Relaxed crystal structures

TaVFe2Sb2 (P-4m2), relaxed in r2SCAN:
{"group": "P-4m2", "cell": {"a": 4.152, "c": 11.717}, "sites": [["Fe", "1a", 0, 0, 0], ["Fe", "2f", 0.5, 0.5, 0.2532], ["Fe", "1d", 0, 0, 0.5], ["Ta", "2g", 0, 0.5, 0.1257], ["Sb", "2g", 0, 0.5, 0.8721], ["V", "2g", 0, 0.5, 0.6243], ["Sb", "2g", 0, 0.5, 0.3772]]}

Ti3Fe4Os2Si3 (I4/mmm), relaxed in r2SCAN:
{"group": "I4/mmm", "cell": {"a": 4.093, "c": 17.31}, "sites": [["Os", "4d", 0, 0.5, 0.25], ["Fe", "8g", 0, 0.5, 0.0801], ["Ti", "2a", 0, 0, 0], ["Si", "2b", 0, 0, 0.5], ["Si", "4e", 0, 0, 0.1626], ["Ti", "4e", 0, 0, 0.3408]]}

Ti3Fe4Ru2Si3 (I4/mmm), relaxed in r2SCAN:
{"group": "I4/mmm", "cell": {"a": 4.076, "c": 17.272}, "sites": [["Ru", "4d", 0, 0.5, 0.25], ["Fe", "8g", 0, 0.5, 0.0806], ["Ti", "2a", 0, 0, 0], ["Si", "2b", 0, 0, 0.5], ["Si", "4e", 0, 0, 0.1625], ["Ti", "4e", 0, 0, 0.3392]]}

Ta3Fe4Os2Al3 (I4/mmm), relaxed in r2SCAN:
{"group": "I4/mmm", "cell": {"a": 4.235, "c": 17.942}, "sites": [["Os", "4d", 0, 0.5, 0.25], ["Fe", "8g", 0, 0.5, 0.0803], ["Ta", "2a", 0, 0, 0], ["Al", "2b", 0, 0, 0.5], ["Al", "4e", 0, 0, 0.1623], ["Ta", "4e", 0, 0, 0.3391]]}

Ta3Fe2OsSb3 (I-4m2), relaxed in r2SCAN:
{"group": "I-4m2", "cell": {"a": 4.241, "c": 18.146}, "sites": [["Os", "2a", 0, 0, 0], ["Fe", "4e", 0, 0, 0.331], ["Ta", "4f", 0, 0.5, 0.0877], ["Ta", "2d", 0, 0.5, 0.75], ["Sb", "4f", 0, 0.5, 0.911], ["Sb", "2c", 0, 0.5, 0.25]]}
